Relaxed structures from a DFT study of an O vacancy near the interface of amorphous SiO2 on amorphous InGaZnO4 (model 2)

They can include metastable forms and reference structures, such as a clean host or a free molecule. Learned potentials proposed many of the starting structures, and made any amorphous part.

A periodic cell (Ga40In40O299Si70Zn40), relaxed in HSE06:
489
Lattice="11 11 0 -11 11 0 0 0 26.7144" pbc="T T T"
In -2.663 5.685 0.051
In 0.01 9.042 0.09
O -7.454 9.062 0.146
O 3.538 9.086 0.103
O -4.043 12.411 0.138
O 6.955 12.402 0.131
In -2.635 16.697 0.06
In 0.001 20.041 0.062
Zn -1.982 12.149 0.209
Zn 9.017 12.143 0.208
O -3.775 3.894 0.53
O -3.763 14.905 0.535
Zn -0.293 3.512 0.628
Zn -0.286 14.513 0.621
O -4.274 6.875 0.742
O 6.753 6.883 0.732
O -4.164 9.447 0.912
O 6.818 9.441 0.912
Zn -5.116 11.104 0.948
Zn 5.879 11.101 0.943
O -1.242 10.559 0.989
O 9.757 10.55 0.982
Ga -8.45 10.535 1.116
Ga 2.553 10.549 1.097
Zn 2.704 7.596 1.224
Zn 2.683 18.577 1.236
O -1.221 18.848 1.325
O -1.202 7.872 1.369
O -1.506 2.391 1.749
Zn 2.337 2.585 1.736
O 3.997 6.284 1.71
Zn 2.341 13.588 1.73
O 3.984 17.269 1.717
O 1.485 9.19 1.806
O -6.763 11.031 1.807
O 4.235 11.03 1.804
O -1.498 13.399 1.75
O 1.464 20.184 1.813
O 0.979 4.083 2.037
O 0.984 15.084 2.034
O -1.948 5.333 2.057
O -1.935 16.329 2.068
O -9.36 11.868 2.161
O 1.64 11.873 2.151
Zn -0.267 6.532 2.335
In -2.478 9.243 2.279
In 8.52 9.233 2.259
Zn -0.272 17.544 2.332
Zn -0.438 0.754 2.429
Zn -0.436 11.76 2.43
In -3.099 3.43 2.595
In -5.254 6.665 2.599
In 5.762 6.668 2.589
In -3.094 14.43 2.598
O 1.515 6.846 2.938
O 1.508 17.843 2.942
O -7.482 14.366 2.973
O 3.516 14.359 2.979
In 2.874 5.288 3.2
In 2.866 16.279 3.209
O -4.394 13.031 3.397
O 6.603 13.028 3.391
O -3.525 7.65 3.457
O 7.483 7.649 3.453
Ga -6.441 10.28 3.488
Ga 4.557 10.281 3.486
O -2.072 10.831 3.541
O 8.929 10.817 3.53
O -4.238 5.08 3.645
Ga 1.642 8.601 3.634
O -4.233 16.082 3.644
Ga 1.638 19.6 3.639
O -7.467 8.776 3.735
O 3.536 8.775 3.736
In 0.092 3.634 3.847
Ga -2.499 5.99 3.801
O -4.645 10.204 3.781
O 6.352 10.201 3.779
In 0.09 14.636 3.84
Ga -2.494 16.987 3.81
Zn -6.197 13.417 4.025
Zn 4.805 13.414 4.029
O 0.152 1.654 4.226
O 0.159 12.657 4.225
Zn -9.091 11.835 4.272
Zn 1.912 11.834 4.263
O -1.847 4.057 4.374
O 4.452 6.281 4.423
O -0.915 6.696 4.405
Ga -3.642 11.677 4.431
Ga 7.362 11.671 4.415
O -1.844 15.059 4.384
O 4.447 17.28 4.427
O -0.915 17.705 4.41
O -7.142 11.64 4.516
O 3.855 11.639 4.515
O 0.921 10.018 4.613
O 0.919 21.018 4.617
O 1.549 4.67 5.088
Zn -4.117 8.691 5.123
Zn 6.883 8.691 5.118
Zn -0.912 11.121 5.144
Zn 10.083 11.11 5.141
O 1.548 15.666 5.091
Ga -5.259 16.158 5.327
Ga 5.738 16.157 5.329
Ga -7.285 7.732 5.467
Ga 3.717 7.731 5.465
O 1.787 7.796 5.546
O 1.785 18.795 5.547
O 8.613 12.343 5.643
O -6.435 14.679 5.591
O 4.563 14.678 5.593
O -2.382 12.35 5.655
O -5.972 9.023 5.982
O 5.029 9.023 5.984
Ga 2.773 3.649 6.14
In 0.25 6.364 6.11
O -4.367 6.73 6.139
O 6.637 6.732 6.137
O -2.697 9.576 6.113
O 8.306 9.574 6.107
Ga 2.772 14.645 6.146
In 0.249 17.361 6.114
O -4.836 11.974 6.26
O 6.157 11.975 6.262
O -8.66 12.843 6.269
O 2.347 12.839 6.282
In -1.995 3.246 6.384
O -3.955 4.229 6.405
In -1.989 14.25 6.397
O -3.953 15.231 6.406
Ga 1.095 9.501 6.463
In -6.688 11.072 6.529
In 4.305 11.075 6.531
Ga 1.093 20.5 6.465
O 0 10.994 6.913
O -0.005 21.992 6.914
O 3.948 6.702 7.046
O 3.945 17.704 7.046
O -1.456 5.318 7.083
O -1.456 16.319 7.093
Ga -3.267 5.798 7.319
O -8.307 9.899 7.271
O 2.693 9.897 7.276
Zn -3.148 11.392 7.293
Zn 7.845 11.39 7.284
Zn -4.846 13.702 7.277
Zn 6.15 13.701 7.278
Ga -3.267 16.801 7.322
Ga 0.876 1.515 7.398
O -0.148 3.031 7.373
O -0.134 8.346 7.443
Ga 0.88 12.514 7.409
O -0.144 14.031 7.388
O -0.134 19.341 7.442
Zn -5.449 7.748 7.503
Zn 5.552 7.749 7.502
Ga -1.955 8.845 7.585
Ga -1.955 19.843 7.58
O 2.807 4.14 7.897
O 2.81 15.139 7.902
O -2.962 13.282 8.143
O 8.04 13.282 8.129
O 1.04 6.11 8.168
O 1.04 17.106 8.172
O -2.79 7.396 8.338
O -2.79 18.4 8.343
Ga 2.943 5.975 8.373
Ga 2.945 16.974 8.374
Zn -0.091 4.545 8.591
O -6.598 11.625 8.601
O 4.401 11.619 8.607
Zn -0.086 15.541 8.611
O -2.641 10.12 8.794
O 8.36 10.122 8.787
Zn -7.685 13.526 8.876
Zn 3.315 13.525 8.884
O -5.605 14.084 9.008
O 5.395 14.078 9.011
O -3.836 5.271 9.062
O -5.59 8.747 9.067
O 5.413 8.738 9.072
O -9.367 12.48 9.075
O 1.633 12.479 9.089
O -3.841 16.278 9.062
Ga 0.633 7.832 9.229
In -7.465 9.71 9.178
In 3.541 9.705 9.182
Ga 0.632 18.822 9.228
O 2.539 7.75 9.556
O 2.541 18.747 9.554
Ga -2.411 2.706 9.809
O 4.13 5.763 9.829
Ga -2.322 6.2 9.819
Ga -2.418 13.699 9.827
O 4.145 16.77 9.821
Ga -2.325 17.197 9.825
Ga -5.371 15.671 9.916
Ga 5.633 15.666 9.917
Zn 9.81 10.583 10.029
O 0.47 20.574 10.039
O -1.527 4.4 10.123
O 0.461 9.579 10.053
Zn -1.204 10.585 10.052
O -1.536 15.396 10.137
O -1.057 1.517 10.177
O -0.707 7.088 10.234
O -1.058 12.517 10.192
O -0.708 18.082 10.237
In -3.987 8.987 10.304
In 7.026 8.987 10.294
In -5.72 12.37 10.404
In 5.278 12.361 10.41
Ga 0.674 1.992 10.526
Ga 0.672 12.994 10.539
O -7.31 13.641 10.849
O 1.032 3.782 10.912
O 3.695 13.642 10.859
O 1.029 14.79 10.906
O -7.555 10.547 11.063
O 3.459 10.548 11.069
O -3.666 13.156 11.119
O 7.347 13.165 11.104
Ga 3.662 18.074 11.15
Ga 3.655 7.069 11.16
O -3.159 7.153 11.174
O -3.163 18.152 11.18
O -4.941 10.653 11.299
O 6.083 10.651 11.296
O 8.703 9.747 11.53
O -2.322 9.753 11.543
Ga 2.737 3.894 11.688
In -9.467 10.086 11.74
In 1.539 10.101 11.744
Ga 2.73 14.891 11.692
O -5.084 15.758 11.739
O 5.915 15.757 11.742
Zn -0.441 4.683 11.904
O -5.746 7.868 11.896
O 5.245 7.859 11.906
Zn -0.445 15.67 11.92
O 0.888 1.076 12.096
O 0.907 12.094 12.114
In -1.375 7.962 12.244
O 2.97 5.66 12.272
O 2.654 8.247 12.29
O 2.975 16.664 12.256
In -1.382 18.95 12.251
O 2.66 19.244 12.288
In 7.614 11.411 12.437
In -3.437 11.4 12.474
Zn -4.104 14.398 12.687
Zn 6.902 14.396 12.679
O -0.266 6.316 12.833
In -4.339 6.429 12.766
In -6.652 9.639 12.761
In 4.35 9.633 12.768
O -0.266 17.309 12.84
In -4.353 17.428 12.772
Zn 1.43 7.019 13.185
Zn 1.427 18.023 13.186
O 0.261 9.073 13.288
O 0.267 20.051 13.3
O 2.617 3.38 13.453
O 6.186 12.825 13.493
O -4.87 12.86 13.515
O 2.613 14.404 13.463
O -0.685 3.46 13.602
O -2.945 4.729 13.562
O -0.671 14.449 13.624
O -2.935 15.722 13.559
O -2.863 7.581 13.828
O -8.592 10.468 13.792
O 2.408 10.473 13.803
O -2.881 18.584 13.833
In 0.927 2.11 13.853
O -2.079 11.682 13.881
O 8.954 11.679 13.869
In 0.952 13.107 13.892
O -5.433 10.493 14.167
O 5.564 10.469 14.18
In 3.436 5.042 14.302
In 3.463 16.078 14.275
O -5.721 6.2 14.416
O 5.252 6.17 14.424
Si 1.098 9.846 14.476
Si 1.108 20.834 14.479
Si -1.84 4.085 14.583
Si -1.838 15.079 14.59
Si -5.433 11.994 14.773
Si 5.608 11.976 14.756
O -10.861 11.029 15.019
O 0.134 11.057 15.004
O 2.141 6.471 15.085
O 2.164 17.49 15.084
Si -1.504 10.957 15.165
Si 9.501 10.95 15.163
O 4.168 12.54 15.248
O -6.891 12.497 15.29
O -2.698 3.008 15.443
Si -2.848 8.086 15.362
O -2.027 9.458 15.364
O 8.92 9.474 15.375
Si -2.875 19.084 15.37
O -2.699 14.005 15.45
O -6.976 8.223 15.581
O 3.995 8.203 15.598
O 1.569 2.452 15.705
Si -5.707 7.225 15.703
Si 5.258 7.195 15.712
O 1.402 8.885 15.731
O 1.642 13.439 15.736
O 1.428 19.895 15.746
O -1.145 4.992 15.758
O -4.412 8.143 15.804
O 6.561 8.101 15.818
O -1.149 15.995 15.76
Si 2.49 7.746 16.04
O 6.606 12.114 16.04
Si 2.525 18.761 16.038
O -4.433 12.145 16.054
Si 3.165 13.41 16.141
O 3.802 3.921 16.216
Si -7.926 13.353 16.169
O 3.865 14.987 16.163
O -2.169 7.191 16.5
O -1.85 11.753 16.517
O 9.194 11.775 16.511
Si -3.04 12.837 16.503
Si 7.98 12.835 16.496
O -2.172 18.198 16.499
O -5.919 6.22 16.953
O 5.014 6.185 16.952
Si -1.604 5.81 17.081
Si -1.602 16.819 17.081
Si 4.619 4.702 17.441
Si 4.651 15.741 17.427
O 2.517 7.501 17.618
O 2.587 18.527 17.616
O -8.027 12.807 17.671
O 3.176 12.965 17.68
O -5.074 14.889 17.821
O 5.926 14.891 17.832
O -2.743 5.03 17.919
O -2.737 16.04 17.928
O -3.051 13.401 18.015
O 7.953 13.393 18.008
O -0.432 17.189 18.134
O -0.449 6.171 18.155
O 0.762 11.801 18.42
Si -3.606 3.811 18.512
Si -3.61 14.821 18.513
O 3.651 4.775 18.699
O 3.658 15.829 18.667
Si 2.033 12.784 18.798
Si -9.106 12.683 18.876
Si 2.569 7.909 19.179
Si 2.625 18.926 19.18
O -1.017 20.92 19.208
O 1.356 3.157 19.29
O -1.112 9.789 19.256
O 1.418 14.198 19.276
O 2.983 9.447 19.422
O -7.954 9.461 19.44
Si 0.013 0.189 19.546
Si -0.125 11.062 19.57
Si -0.149 6.546 19.709
Si -0.118 17.585 19.681
O 1.133 7.516 19.778
O 1.183 18.526 19.751
O 3.653 7.038 19.977
O -8.082 12.078 20.003
O 2.911 12.076 19.965
O 3.697 18.055 19.994
O -3.656 3.848 20.117
O -3.68 14.87 20.117
Si 3.791 5.452 20.169
Si 3.812 16.464 20.156
O -0.959 1.229 20.368
O -1.304 7.439 20.427
O -1.056 12.142 20.358
O -1.256 18.528 20.36
O 0.105 5.147 20.501
Si -8.377 10.585 20.54
Si 2.58 10.594 20.504
O 0.127 16.183 20.48
Si -1.623 20.101 20.519
Si -1.688 9.003 20.598
O -9.973 10.485 20.63
O 0.984 10.513 20.628
Si 1.242 3.999 20.672
Si 1.258 15.028 20.656
O 5.235 5.261 20.79
O 5.259 16.242 20.757
O 7.778 9.148 20.867
O 2.625 4.766 21.035
O -3.273 9.063 20.969
O 2.648 15.782 21.03
Si 6.501 15.439 21.367
Si -4.514 15.454 21.376
O 1.008 2.899 21.826
O -1.152 9.988 21.829
O 9.876 10.043 21.796
Si -1.58 11.598 21.799
Si 9.458 11.649 21.774
O 0.982 13.915 21.793
O 3.247 10.439 21.935
O -3.197 11.54 21.918
O 7.837 11.598 21.858
O -7.741 10.432 21.982
O -3.617 5.458 22.218
O 5.728 9.923 22.249
Si -3.708 10.01 22.243
Si 7.32 10.063 22.156
O -3.627 16.467 22.23
O -5.118 14.249 22.259
O 5.885 14.246 22.253
O -5.293 9.867 22.354
O -0.939 12.531 22.942
O -0.935 1.548 22.964
Si -6.55 10.599 23.033
Si 4.458 10.598 22.968
Si 0.484 2.29 23.214
Si 0.473 13.293 23.184
O -2.181 18.409 23.349
O -1.366 4.976 23.415
O -2.172 7.384 23.372
O -6.108 12.106 23.373
O 4.871 12.105 23.351
O -1.363 16.005 23.406
Si -2.729 5.861 23.502
Si -2.727 16.887 23.502
O 7.903 9.753 23.648
Si -5.684 13.631 23.616
Si 5.309 13.624 23.604
O -3.098 9.722 23.725
O -9.595 12.236 24.045
O 1.396 12.245 24.023
O -7.038 14.359 24.182
O 3.96 14.362 24.172
O 0.478 14.499 24.24
O 0.494 3.498 24.268
O 0.938 6.02 24.302
O 3.969 9.885 24.317
O 0.954 17.019 24.289
Si -2.097 8.634 24.399
O -7.061 9.924 24.393
Si -2.108 19.675 24.357
Si -0.217 4.906 24.52
Si -0.212 15.914 24.506
O 6.454 13.792 24.747
O 3.223 7.358 24.787
O -4.537 13.812 24.755
O 3.235 18.368 24.798
O -0.671 20.156 24.836
O -3.47 5.605 24.882
O -0.662 9.124 24.866
O -3.448 16.637 24.894
Si 4.026 8.657 25.348
Si 2.071 6.389 25.394
Si -6.972 8.662 25.383
Si 2.078 17.393 25.389
O -5.395 8.311 25.474
O 5.596 8.287 25.466
Si 1.213 12.295 25.649
Si 1.222 1.285 25.669
Si 3.472 3.533 25.71
Si 3.47 14.535 25.7
O -2.814 8.137 25.797
O 8.172 8.205 25.761
O 2.784 4.978 25.903
O 2.791 15.983 25.898
O -0.769 15.922 26.049
O -0.784 4.919 26.057
O -0.199 1.837 26.201
O -0.209 12.845 26.184
O 2.373 13.4 26.245
O 2.385 2.39 26.262
O -9.442 10.829 26.272
O 1.553 10.843 26.258
Si -4.642 13.874 26.373
Si 6.351 13.861 26.365
Si 6.769 8.226 26.539
O 1.335 7.157 26.605
Si -4.23 8.221 26.556
O 1.33 18.162 26.592
O -6.238 14.175 26.663
O 4.755 14.164 26.655
